Relaxed structures from a DFT study of these cases:
- methoxo(methyl)bis(methylcyclopentadienyl)hafnium adsorbed on Cu2O(100) with 5.6 bridging OH per nm² (a model of copper's native oxide)
- the reaction O-H* + Hf(MeCp)2Me(OMe) → O-Hf(MeCp)2Me* + MeOH (Hf(MeCp)2Me(OMe) = methoxo(methyl)bis(methylcyclopentadienyl)hafnium) on Cu2O(100) with 5.6 bridging OH per nm² (a model of copper's native oxide)
- the reaction O-H* + Hf(MeCp)2Me(OMe) → O-Hf(MeCp)2(OMe)* + CH4 (Hf(MeCp)2Me(OMe) = methoxo(methyl)bis(methylcyclopentadienyl)hafnium) on Cu2O(100) with 5.6 bridging OH per nm² (a model of copper's native oxide)
- the reaction Hf(MeCp)2Me(OMe) → Hf(MeCp)2(OMe)* + Me* (Hf(MeCp)2Me(OMe) = methoxo(methyl)bis(methylcyclopentadienyl)hafnium) on Cu2O(100) with 5.6 bridging OH per nm² (a model of copper's native oxide)

They can include metastable forms and reference structures, such as a clean host or a free molecule. Learned potentials proposed many of the starting structures, and made any amorphous part.

A slab (C14Cu64H36HfO41), relaxed in r2SCAN+rVV10 with the first 56 atoms held:
156
Lattice="11.9648 0 0 0 11.9648 0 0 0 32.5" pbc="T T F"
H 2.984 0.804 6.008
H 8.967 0.816 6.012
H 5.975 3.802 6.002
H 11.955 3.81 6.005
H 2.991 6.791 6.003
H 8.97 6.787 6
H -0.001 9.783 6.015
H 5.982 9.79 6.003
O 5.976 2.989 6.521
O 11.957 2.994 6.521
O 2.989 5.976 6.522
O 8.971 5.975 6.521
O 5.98 8.975 6.521
O 11.962 8.967 6.53
O 2.984 11.954 6.526
O 8.966 11.963 6.525
Cu 1.565 0.014 7.71
Cu 4.402 0.014 7.711
Cu 7.549 0.019 7.712
Cu 10.384 0.017 7.71
Cu 1.411 3.013 7.706
Cu 4.558 3.011 7.706
Cu 7.394 3.013 7.707
Cu 10.54 3.014 7.707
Cu 1.57 6.001 7.706
Cu 4.406 5.999 7.708
Cu 7.552 5.999 7.706
Cu 10.388 6.001 7.708
Cu 1.416 8.988 7.714
Cu 4.563 8.997 7.706
Cu 7.397 8.995 7.708
Cu 10.542 8.988 7.713
O 5.975 0.001 8.656
O 2.984 2.988 8.651
O 8.967 2.99 8.653
O 5.98 5.982 8.652
O 11.962 5.983 8.652
O 2.992 8.972 8.655
O 8.968 8.971 8.656
O 11.957 11.963 8.655
Cu 2.983 1.487 9.714
Cu 5.978 1.505 9.71
Cu 8.969 1.488 9.714
Cu 11.958 1.503 9.708
Cu 2.985 4.491 9.708
Cu 5.98 4.481 9.716
Cu 8.97 4.493 9.71
Cu 11.96 4.482 9.714
Cu 2.989 7.469 9.715
Cu 5.978 7.486 9.708
Cu 8.969 7.469 9.718
Cu 11.961 7.485 9.71
Cu 2.986 10.476 9.71
Cu 5.977 10.464 9.717
Cu 8.969 10.476 9.71
Cu 11.958 10.46 9.715
O 8.994 -0.001 10.795
O 0.032 2.992 10.775
O 6.015 2.99 10.786
O 2.984 5.974 10.787
O 8.969 5.975 10.788
O 5.969 8.972 10.796
O 11.936 8.969 10.803
O 2.942 11.962 10.796
Cu 1.549 2.994 11.812
Cu 7.518 2.966 11.846
Cu 4.486 5.99 11.849
Cu 7.457 5.995 11.832
Cu 1.499 8.956 11.812
Cu 10.428 8.979 11.846
Cu 4.454 11.959 11.847
Cu 4.526 2.985 11.857
Cu 10.525 2.977 11.866
Cu 10.453 6.035 11.869
Cu 1.511 6.075 11.885
Cu 4.46 8.97 11.854
Cu 7.459 9.005 11.878
Cu 1.471 11.873 11.912
Cu 10.46 11.905 11.91
Cu 7.486 11.963 11.851
O 5.97 0.007 12.893
O 3.024 2.986 12.908
O 9.024 2.955 12.909
O 5.98 6.01 12.922
O 11.956 6.132 12.923
O 2.954 8.946 12.92
O 8.963 9.03 12.946
O 11.941 11.849 12.988
Cu 0.159 1.627 13.674
Cu 3.049 1.402 13.846
Cu 0.184 4.531 13.793
Cu 8.791 4.53 13.812
Cu 3.099 4.565 13.846
Cu 3.106 7.353 13.831
Cu 8.809 7.404 13.803
Cu 3.068 10.541 13.832
Cu 8.877 1.407 13.882
Cu 5.97 1.574 13.853
Cu 5.987 4.419 13.852
Cu 5.92 7.58 13.885
Cu 5.876 10.419 13.87
Cu 8.85 10.595 13.902
Cu 11.576 7.361 14.218
Cu 11.863 11.407 14.803
O 0.34 3.05 14.875
O 8.533 5.962 14.93
O 5.934 2.996 15.038
O 3.094 11.952 15.033
O 8.791 0.032 15.117
O 3.144 5.96 15.066
O 5.708 9.003 15.051
H 1.244 3.015 15.22
H 4.009 5.954 15.498
H 2.247 11.919 15.505
H 9.657 0.035 15.559
H 6.741 2.98 15.567
H 11.366 9.353 15.568
H 9.201 5.943 15.65
O 11.268 8.388 15.727
H 6.383 9.055 15.738
H 1.824 8.692 15.769
H 10.154 3.894 16.194
H 8.106 8.127 16.205
H 3.266 8.419 16.733
C 11.884 11.446 16.697
C 2.235 8.778 16.781
H 1.549 5.927 16.944
H 0.828 0.016 17.01
O 10.332 5.793 16.956
H 2.257 9.834 17.047
H 9.435 10.322 16.986
H 11.054 0.081 17.097
H 11.627 4.18 17.113
C 10.56 4.409 17.071
C 8.485 8.323 17.201
H 7.601 5.703 17.304
H 11.883 10.503 17.25
Hf 10.872 7.573 17.582
C 9.217 9.468 17.607
C 1.216 6.588 17.735
C 1.445 7.985 17.764
H 10.066 4.018 17.968
C 7.662 6.132 18.305
C 8.404 7.425 18.288
H 6.64 6.294 18.661
C 0.511 6.225 18.913
C 0.815 8.489 18.93
C 9.626 9.27 18.937
H 8.13 5.406 18.971
H 0.199 5.227 19.184
H 0.818 9.524 19.24
C 9.147 7.993 19.351
H 10.203 9.96 19.534
C 0.263 7.398 19.653
H 9.267 7.555 20.331
H 11.72 7.459 20.603

A slab (C14Cu64H36HfO41), relaxed in r2SCAN+rVV10 with the first 56 atoms held:
156
Lattice="11.9648 0 0 0 11.9648 0 0 0 32.5" pbc="T T F"
H 2.984 0.804 6.008
H 8.967 0.816 6.012
H 5.975 3.802 6.002
H 11.955 3.81 6.005
H 2.991 6.791 6.003
H 8.97 6.787 6
H -0.001 9.783 6.015
H 5.982 9.79 6.003
O 5.976 2.989 6.521
O 11.957 2.994 6.521
O 2.989 5.976 6.522
O 8.971 5.975 6.521
O 5.98 8.975 6.521
O 11.962 8.967 6.53
O 2.984 11.954 6.526
O 8.966 11.963 6.525
Cu 1.565 0.014 7.71
Cu 4.402 0.014 7.711
Cu 7.549 0.019 7.712
Cu 10.384 0.017 7.71
Cu 1.411 3.013 7.706
Cu 4.558 3.011 7.706
Cu 7.394 3.013 7.707
Cu 10.54 3.014 7.707
Cu 1.57 6.001 7.706
Cu 4.406 5.999 7.708
Cu 7.552 5.999 7.706
Cu 10.388 6.001 7.708
Cu 1.416 8.988 7.714
Cu 4.563 8.997 7.706
Cu 7.397 8.995 7.708
Cu 10.542 8.988 7.713
O 5.975 0.001 8.656
O 2.984 2.988 8.651
O 8.967 2.99 8.653
O 5.98 5.982 8.652
O 11.962 5.983 8.652
O 2.992 8.972 8.655
O 8.968 8.971 8.656
O 11.957 11.963 8.655
Cu 2.983 1.487 9.714
Cu 5.978 1.505 9.71
Cu 8.969 1.488 9.714
Cu 11.958 1.503 9.708
Cu 2.985 4.491 9.708
Cu 5.98 4.481 9.716
Cu 8.97 4.493 9.71
Cu 11.96 4.482 9.714
Cu 2.989 7.469 9.715
Cu 5.978 7.486 9.708
Cu 8.969 7.469 9.718
Cu 11.961 7.485 9.71
Cu 2.986 10.476 9.71
Cu 5.977 10.464 9.718
Cu 8.969 10.476 9.71
Cu 11.958 10.46 9.715
O 2.989 -0.001 10.792
O 0.014 2.988 10.788
O 5.965 2.99 10.794
O 2.977 5.978 10.787
O 8.942 5.977 10.793
O 6.024 8.971 10.789
O 11.937 8.969 10.788
O 8.987 11.961 10.792
Cu 1.483 8.99 11.831
Cu 4.522 9.004 11.842
Cu 1.507 -0.001 11.879
Cu 4.491 0.001 11.856
Cu 1.502 2.985 11.871
Cu 4.486 2.997 11.89
Cu 7.468 2.962 11.855
Cu 10.493 2.969 11.867
Cu 10.431 5.941 11.868
Cu 1.479 5.961 11.855
Cu 4.473 5.982 11.853
Cu 7.443 5.969 11.86
Cu 7.505 8.97 11.881
Cu 10.468 8.952 11.889
Cu 10.475 11.949 11.873
Cu 7.499 11.959 11.871
O 8.981 2.935 12.906
O 11.938 5.909 12.914
O 5.952 5.974 12.938
O 2.999 9.052 12.865
O 0.007 11.948 12.944
O 5.992 11.96 12.922
O 2.987 3.002 12.959
O 8.988 8.964 12.973
Cu 8.851 4.505 13.845
Cu 3.095 7.447 13.751
Cu 0.025 7.518 13.799
Cu 3.04 10.61 13.842
Cu 3.044 1.431 13.903
Cu 9.019 1.386 13.888
Cu 0.067 1.549 13.897
Cu 6 1.561 13.879
Cu 0.097 4.349 13.883
Cu 5.979 4.394 13.879
Cu 3.001 4.581 13.899
Cu 8.862 7.363 13.868
Cu 5.997 7.56 13.874
Cu 0.107 10.383 13.896
Cu 6.035 10.394 13.88
Cu 9.018 10.542 13.909
O 8.706 5.922 15.011
O 3.207 6.06 14.967
O 0.053 8.922 15.006
O 3.075 0.016 15.095
O 0.131 2.95 15.104
O 5.97 2.973 15.07
O 6.041 8.981 15.071
O 9.036 11.956 15.103
H 3.934 0.015 15.539
H 0.998 2.912 15.53
H 6.888 8.963 15.536
H 6.792 2.986 15.575
H 9.473 5.916 15.608
H 2.545 6.27 15.645
H 0.816 8.761 15.585
H 9.881 11.963 15.571
H 3.718 8.594 16.033
H 10.925 7.007 16.2
H 11.62 5.366 16.257
H 10.035 9.08 16.497
H 2.556 9.807 16.62
C 3.009 8.829 16.834
C 11.227 6.19 16.864
O 2.02 7.824 16.929
H 2.195 4.439 16.953
H 4.312 6.231 17.2
H 10.346 5.821 17.404
H 9.062 7.973 17.48
C 9.68 8.872 17.51
H 0.365 10.123 17.624
H 3.578 8.911 17.766
H 9.041 9.706 17.818
C 2.01 4.803 17.956
C 4.265 6.038 18.272
Hf 0.804 7.029 18.262
H 0.006 3.959 18.438
C 0.069 9.452 18.418
H 4.985 5.243 18.489
C 10.821 8.729 18.461
C 0.858 4.547 18.743
C 2.9 5.611 18.698
H 4.592 6.931 18.807
C 10.849 7.942 19.645
C 0.833 9.132 19.567
H 1.807 9.529 19.816
C 2.263 5.905 19.929
C 1.014 5.22 19.967
H 10.067 7.266 19.963
C 0.085 8.212 20.338
H 2.689 6.5 20.724
H 0.306 5.231 20.782
H 0.387 7.779 21.279

A slab (Cu64H16O40), relaxed in r2SCAN+rVV10 with the first 56 atoms held:
120
Lattice="11.9648 0 0 0 11.9648 0 0 0 32.5" pbc="T T F"
H 2.984 0.804 6.008
H 8.967 0.816 6.012
H 5.975 3.802 6.002
H 11.955 3.81 6.005
H 2.991 6.791 6.003
H 8.97 6.787 6
H -0.001 9.783 6.015
H 5.982 9.79 6.003
O 5.976 2.989 6.521
O 11.957 2.994 6.521
O 2.989 5.976 6.522
O 8.971 5.975 6.521
O 5.98 8.975 6.521
O 11.962 8.967 6.53
O 2.984 11.954 6.526
O 8.966 11.963 6.525
Cu 1.565 0.014 7.71
Cu 4.402 0.014 7.711
Cu 7.549 0.019 7.712
Cu 10.384 0.017 7.71
Cu 1.411 3.013 7.706
Cu 4.558 3.011 7.706
Cu 7.394 3.013 7.707
Cu 10.54 3.014 7.707
Cu 1.57 6.001 7.706
Cu 4.406 5.999 7.708
Cu 7.552 5.999 7.706
Cu 10.388 6.001 7.708
Cu 1.416 8.988 7.714
Cu 4.563 8.997 7.706
Cu 7.397 8.995 7.708
Cu 10.542 8.988 7.713
O 5.975 0.001 8.656
O 2.984 2.988 8.651
O 8.967 2.99 8.653
O 5.98 5.982 8.652
O 11.962 5.983 8.652
O 2.992 8.972 8.655
O 8.968 8.971 8.656
O 11.957 11.963 8.655
Cu 2.983 1.487 9.714
Cu 5.978 1.505 9.71
Cu 8.969 1.488 9.714
Cu 11.958 1.503 9.708
Cu 2.985 4.491 9.708
Cu 5.98 4.481 9.716
Cu 8.97 4.493 9.71
Cu 11.96 4.482 9.714
Cu 2.989 7.469 9.715
Cu 5.978 7.486 9.708
Cu 8.969 7.469 9.718
Cu 11.961 7.485 9.71
Cu 2.986 10.476 9.71
Cu 5.977 10.464 9.718
Cu 8.969 10.476 9.71
Cu 11.958 10.46 9.715
O 0.001 2.99 10.789
O 5.984 2.99 10.79
O 2.984 5.977 10.789
O 8.96 5.978 10.793
O 5.985 8.97 10.789
O 11.961 8.97 10.793
O 2.983 11.962 10.791
O 8.97 11.962 10.789
Cu 1.498 2.981 11.858
Cu 4.495 2.987 11.866
Cu 7.474 2.988 11.867
Cu 10.479 2.985 11.868
Cu 1.49 5.976 11.861
Cu 4.473 5.975 11.867
Cu 7.47 5.975 11.872
Cu 10.452 5.975 11.867
Cu 1.495 8.972 11.859
Cu 4.496 8.966 11.865
Cu 7.474 8.965 11.869
Cu 10.473 8.969 11.872
Cu 1.495 11.959 11.87
Cu 4.479 11.958 11.86
Cu 7.483 11.958 11.867
Cu 10.461 11.96 11.862
O 2.995 2.978 12.927
O 8.978 2.985 12.927
O 5.969 5.974 12.932
O 11.954 5.975 12.929
O 2.995 8.973 12.923
O 8.974 8.967 12.933
O 5.981 11.956 12.923
O 11.957 11.96 12.929
Cu 2.998 1.406 13.874
Cu 8.988 1.415 13.876
Cu 0.009 1.573 13.867
Cu 5.992 1.558 13.876
Cu 0.038 4.406 13.884
Cu 5.979 4.402 13.877
Cu 2.975 4.553 13.87
Cu 8.977 4.557 13.873
Cu 2.975 7.401 13.869
Cu 8.977 7.394 13.876
Cu 0.031 7.546 13.882
Cu 5.972 7.546 13.877
Cu 0.006 10.382 13.867
Cu 5.986 10.388 13.877
Cu 2.997 10.544 13.873
Cu 8.986 10.541 13.878
O 3.011 5.977 15.046
O 0.015 2.984 15.066
O 5.931 2.978 15.052
O 8.955 5.974 15.058
O 0.006 8.969 15.063
O 5.917 8.969 15.053
O 2.951 11.957 15.064
O 8.961 11.961 15.06
H 0.839 2.949 15.567
H 6.712 2.989 15.618
H 2.209 5.978 15.582
H 9.767 5.974 15.579
H 0.828 9 15.568
H 6.695 8.956 15.624
H 3.755 11.956 15.599
H 9.769 11.96 15.588
